Relaxed point defects in HgCdTe2 (P-4m2)

Each is one defect in a periodic cell, named by the atoms that it adds and removes. Nearby atoms may have rearranged, and its site needn't be the most stable one. Unless it was free, the lattice is the bulk crystal's, which may come from another functional.

One interstitial S atom (Cd16Hg16STe32), relaxed in r2SCAN with the lattice free:
65
Lattice="-9.3211 -9.3168 0.0046 -9.2435 9.2393 -0.0022 -0.1146 -27.8292 -13.2503" pbc="T T T"
Hg -13.956 -23.276 -13.196
Hg -4.713 -23.212 -13.228
Hg -9.394 -27.794 -13.12
Hg -9.367 -18.657 -13.15
Te -13.832 -20.819 -11.794
Te -9.448 -30.226 -11.658
Te -13.941 -25.687 -11.724
Te -4.761 -25.557 -11.635
Te -9.35 -20.987 -11.565
Te -4.699 -20.892 -11.59
Te -9.401 -16.263 -11.629
Te -9.387 -25.471 -11.535
Cd -16.231 -20.873 -10.328
Cd -7.001 -16.337 -10.161
Cd -11.712 -16.323 -9.974
Cd -11.755 -25.537 -9.921
Cd -7.037 -25.523 -9.92
Cd -11.694 -20.974 -9.926
Cd -7.019 -20.854 -9.941
Cd -2.377 -20.875 -9.927
S -6.302 -13.97 -9.533
Te -16.325 -18.689 -8.413
Te -7.074 -23.19 -8.3
Te -11.648 -18.63 -8.31
Te -2.304 -18.563 -8.296
Te -7.063 -18.503 -8.319
Te -11.832 -13.999 -8.328
Te -11.928 -23.251 -8.227
Te -7.148 -13.243 -7.386
Hg -9.51 -23.317 -6.821
Hg -14.036 -18.695 -6.757
Hg -4.682 -18.631 -6.787
Hg -9.618 -14.349 -6.718
Hg -9.373 -18.713 -6.586
Hg -9.22 -9.45 -6.556
Hg -14.107 -13.996 -6.498
Hg -4.677 -13.953 -6.107
Te -9.237 -7.014 -5.052
Te -9.315 -11.753 -4.955
Te -13.948 -11.618 -4.971
Te -4.681 -7.06 -5
Te -9.219 -2.486 -5.015
Te -9.37 -16.427 -4.879
Te -13.889 -7.194 -4.882
Te -4.58 -11.452 -4.792
Cd -11.495 -7.009 -3.357
Cd -11.617 -11.635 -3.324
Cd -7.02 -11.571 -3.304
Cd -16.239 -7.03 -3.294
Cd -6.976 -6.984 -3.323
Cd -2.407 -6.994 -3.308
Cd -11.435 -2.343 -3.273
Cd -6.939 -2.346 -3.315
Te -11.531 -9.31 -1.712
Te -16.212 -4.691 -1.689
Te -11.621 -4.702 -1.701
Te -6.911 -4.671 -1.671
Te -2.329 -4.656 -1.709
Te -7.013 -0.031 -1.658
Te -7.042 -9.287 -1.638
Te -11.51 -0.045 -1.649
Hg -13.89 -0.176 -0.151
Hg -4.586 0.079 -0.224
Hg -9.274 -4.714 -0.112
Hg -9.237 4.577 -0.098
